Relaxed structures: I4/mmm In(101) on P-6m2 LiPd(0001)

9 cells of In(101) on 13 of LiPd(0001), with [010] along [7-5-20]; the film is strained by +0.3% and −0.3% in the plane and +0.2% along its normal. The learned potential PET-MAD placed the film on the substrate, for up to three pairs of terminations. DFT then relaxed up to 6 Å on each side of the interface, with the rest of the substrate held and the rest of the film rigid, and the same atoms of each slab alone.

The interface (In45Li39Pd39), relaxed in r2SCAN+rVV10:
123
Lattice="-2.7602 9.5617 0 -6.9005 -7.1713 0 0 0 36" pbc="T T F"
Li -5.52 -4.787 6.516
Li -6.9 -2.397 6.516
Li -4.14 -2.397 6.516
Li -8.28 -0.007 6.516
Li -5.52 -0.007 6.516
Li -2.76 -0.007 6.516
Li -6.9 2.384 6.516
Li -4.14 2.384 6.516
Li -1.38 2.384 6.516
Li -5.52 4.774 6.516
Li -2.76 4.774 6.516
Li -4.14 7.165 6.516
Li -2.76 9.555 6.516
Pd -6.901 -5.583 8.423
Pd -5.521 -3.193 8.423
Pd -6.901 -0.803 8.423
Pd -4.141 -0.803 8.423
Pd -1.38 -0.803 8.423
Pd -8.281 1.588 8.423
Pd -5.521 1.588 8.423
Pd -2.76 1.588 8.423
Pd -6.901 3.978 8.423
Pd -4.141 3.978 8.423
Pd -1.38 3.978 8.423
Pd -5.521 6.369 8.423
Pd -2.76 6.369 8.423
Li -5.517 -4.782 10.479
Li -6.897 -2.391 10.479
Li -4.137 -2.391 10.479
Li -8.277 -0.001 10.479
Li -5.517 -0.001 10.479
Li -2.757 -0.001 10.479
Li -9.658 2.39 10.479
Li -6.897 2.39 10.479
Li -4.137 2.39 10.479
Li -1.377 2.39 10.479
Li -5.517 4.78 10.479
Li -2.757 4.78 10.479
Li -4.137 7.171 10.479
Pd -6.893 -5.567 12.526
Pd -5.503 -3.188 12.539
Pd -6.883 -0.8 12.482
Pd -4.124 -0.804 12.521
Pd -1.382 -0.802 12.507
Pd -8.277 1.603 12.48
Pd -5.512 1.602 12.502
Pd -2.753 1.592 12.53
Pd -6.898 3.995 12.536
Pd -4.144 3.982 12.53
Pd -1.368 3.98 12.512
Pd -5.521 6.368 12.541
Pd -2.763 6.366 12.485
Li -8.29 -0.004 14.434
Li -5.482 0.036 14.501
Li -0.053 0.012 14.504
Li -6.933 2.406 14.539
Li -2.751 4.736 14.53
Li -5.538 -4.758 14.648
Li -6.881 -2.376 14.551
Li -2.748 0.012 14.598
Li -4.132 2.375 14.596
Li -1.402 2.394 14.599
Li -4.14 7.13 14.566
Li -4.113 -2.386 14.654
Li -5.546 4.756 14.662
Pd -6.884 -0.675 16.44
Pd -8.368 1.596 16.44
Pd -2.695 6.345 16.49
Pd -6.949 -5.58 16.639
Pd -1.395 -0.832 16.617
Pd -5.582 1.678 16.599
Pd -1.323 4.032 16.634
Pd -4.155 -0.704 16.65
Pd -4.111 4 16.656
Pd -5.524 -3.075 16.779
Pd -2.771 1.633 16.795
Pd -6.985 3.993 16.821
Pd -5.48 6.373 16.829
In -7.392 1.904 18.847
In -7.29 -1.566 18.86
In -1.3 0.553 18.925
In -4.488 0.911 18.931
In -2.584 3.474 18.942
In -3.475 7.124 18.872
In -5.913 -4.613 18.962
In -3.994 -2.095 18.982
In -5.45 4.529 18.988
In -8.44 -0.02 21.426
In -6.469 -6.496 21.551
In -4.253 -4.034 21.62
In -7.481 -3.321 21.552
In -2.056 -1.574 21.578
In -5.343 -0.85 21.556
In -2.862 1.531 21.618
In -6.004 2.352 21.581
In -3.742 4.803 21.603
In -5.679 -2.712 24.194
In -3.379 -0.322 24.194
In -6.599 0.475 24.194
In -1.079 2.068 24.194
In -4.299 2.865 24.194
In -7.519 3.662 24.194
In -1.999 5.255 24.194
In -5.219 6.052 24.194
In -2.919 8.443 24.194
In -6.154 -4.58 26.826
In -3.854 -2.189 26.826
In -7.074 -1.393 26.826
In -1.554 0.201 26.826
In -4.774 0.998 26.826
In -7.994 1.795 26.826
In -2.474 3.388 26.826
In -5.694 4.185 26.826
In -3.394 6.576 26.826
In -6.633 -6.439 29.532
In -4.332 -4.048 29.532
In -7.553 -3.251 29.532
In -2.032 -1.658 29.532
In -5.253 -0.861 29.532
In -8.473 -0.064 29.532
In -2.952 1.53 29.532
In -6.173 2.326 29.532
In -3.873 4.717 29.532

The strained slab of I4/mmm In(101) alone (In45), relaxed in r2SCAN+rVV10:
45
Lattice="-2.7602 9.5617 0 -6.9005 -7.1713 0 0 0 24" pbc="T T F"
In -6.113 -4.273 6.694
In -3.812 -1.885 6.694
In -7.032 -1.086 6.696
In -1.512 0.503 6.697
In -4.733 1.302 6.696
In -7.954 2.101 6.695
In -2.432 3.69 6.697
In -5.653 4.489 6.694
In -3.352 6.877 6.696
In -6.657 -6.449 9.389
In -4.356 -4.059 9.388
In -7.576 -3.262 9.39
In -2.056 -1.669 9.389
In -5.275 -0.872 9.389
In -8.497 -0.075 9.39
In -2.976 1.519 9.39
In -6.197 2.316 9.389
In -3.897 4.706 9.389
In -5.711 -2.616 11.988
In -3.411 -0.226 11.988
In -6.631 0.571 11.988
In -1.111 2.165 11.988
In -4.331 2.961 11.988
In -7.551 3.758 11.988
In -2.031 5.352 11.988
In -5.251 6.149 11.988
In -2.951 8.539 11.988
In -6.186 -4.484 14.621
In -3.885 -2.093 14.621
In -7.106 -1.296 14.621
In -1.585 0.297 14.621
In -4.806 1.094 14.621
In -8.026 1.891 14.621
In -2.505 3.484 14.621
In -5.726 4.281 14.621
In -3.425 6.672 14.621
In -6.664 -6.342 17.327
In -4.364 -3.952 17.327
In -7.584 -3.155 17.327
In -2.064 -1.561 17.327
In -5.284 -0.765 17.327
In -8.505 0.032 17.327
In -2.984 1.626 17.327
In -6.204 2.423 17.327
In -3.904 4.813 17.327

The interface (In45Li39Pd39), relaxed in r2SCAN+rVV10:
123
Lattice="-2.7602 9.5617 0 -6.9005 -7.1713 0 0 0 38.4" pbc="T T F"
Pd -6.9 -5.582 7.674
Pd -5.52 -3.192 7.674
Pd -6.9 -0.801 7.674
Pd -4.14 -0.801 7.674
Pd -1.38 -0.801 7.674
Pd -8.281 1.589 7.674
Pd -5.52 1.589 7.674
Pd -2.76 1.589 7.674
Pd -6.9 3.98 7.674
Pd -4.14 3.98 7.674
Pd -1.38 3.98 7.674
Pd -5.52 6.37 7.674
Pd -2.76 6.37 7.674
Li -5.523 -4.788 9.652
Li -6.903 -2.397 9.652
Li -4.143 -2.397 9.652
Li -8.283 -0.007 9.652
Li -5.523 -0.007 9.652
Li -2.762 -0.007 9.652
Li -6.903 2.383 9.652
Li -4.143 2.383 9.652
Li -1.382 2.383 9.652
Li -5.523 4.774 9.652
Li -2.762 4.774 9.652
Li -4.143 7.164 9.652
Li -2.762 9.555 9.652
Pd -6.898 -5.576 11.737
Pd -5.518 -3.185 11.737
Pd -6.898 -0.795 11.737
Pd -4.138 -0.795 11.737
Pd -1.377 -0.795 11.737
Pd -8.278 1.596 11.737
Pd -5.518 1.596 11.737
Pd -2.757 1.596 11.737
Pd -6.898 3.986 11.737
Pd -4.138 3.986 11.737
Pd -1.377 3.986 11.737
Pd -5.518 6.376 11.737
Pd -2.757 6.376 11.737
Li -2.762 0.008 13.74
Li -1.376 2.417 13.748
Li -6.895 -7.132 13.761
Li -5.518 -4.75 13.787
Li -6.892 -2.371 13.774
Li -4.13 -2.389 13.777
Li -8.288 0.02 13.775
Li -5.524 0.011 13.761
Li -6.916 2.42 13.783
Li -4.168 2.41 13.756
Li -5.534 4.789 13.793
Li -2.78 4.791 13.774
Li -4.146 7.173 13.768
Pd -2.751 1.607 15.75
Pd -6.887 -5.534 15.831
Pd -6.884 -0.788 15.848
Pd -4.105 -0.802 15.801
Pd -1.326 -0.791 15.779
Pd -5.527 1.575 15.823
Pd -1.367 4.013 15.814
Pd -5.485 -3.159 15.87
Pd -8.27 1.602 15.854
Pd -6.895 3.994 15.89
Pd -4.131 3.967 15.859
Pd -5.47 6.365 15.871
Pd -2.724 6.375 15.852
Li -2.638 0.04 17.635
Li -6.85 -6.962 17.826
Li -4.232 2.237 17.793
Li -1.565 2.509 17.754
Li -4.007 7.305 17.837
Li -5.564 -4.631 17.926
Li -6.974 -2.386 17.868
Li -3.975 -2.366 17.882
Li -5.437 -0.157 17.859
Li -8.222 0.058 17.934
Li -6.912 2.39 17.869
Li -5.519 4.75 17.933
Li -2.882 4.838 17.877
In -7.493 -5.049 20.294
In -5.406 -2.452 20.314
In -8.44 -1.655 20.32
In -3.268 0.038 20.258
In -6.339 0.893 20.308
In -3.759 3.309 20.282
In -7.091 3.936 20.331
In -5 6.373 20.305
In -2.691 8.53 20.309
In -1.449 -0.264 22.884
In -7.879 1.321 22.948
In -2.225 2.89 22.92
In -5.445 3.681 22.93
In -3.246 6.091 22.896
In -5.919 -5.07 22.966
In -3.702 -2.661 22.962
In -6.898 -1.862 22.988
In -4.658 0.534 22.952
In -7.249 -3.489 25.611
In -4.949 -1.099 25.611
In -8.169 -0.302 25.611
In -2.648 1.292 25.611
In -5.868 2.088 25.611
In -9.089 2.885 25.611
In -3.568 4.479 25.611
In -6.789 5.276 25.611
In -4.488 7.666 25.611
In -5.423 -2.966 28.243
In -3.123 -0.576 28.243
In -6.343 0.221 28.243
In -0.823 1.815 28.243
In -4.043 2.612 28.243
In -7.263 3.408 28.243
In -1.743 5.002 28.243
In -4.963 5.799 28.243
In -2.663 8.189 28.243
In -5.902 -4.825 30.949
In -3.602 -2.434 30.949
In -6.822 -1.638 30.949
In -1.302 -0.044 30.949
In -4.522 0.753 30.949
In -7.742 1.55 30.949
In -2.222 3.143 30.949
In -5.442 3.94 30.949
In -3.142 6.33 30.949
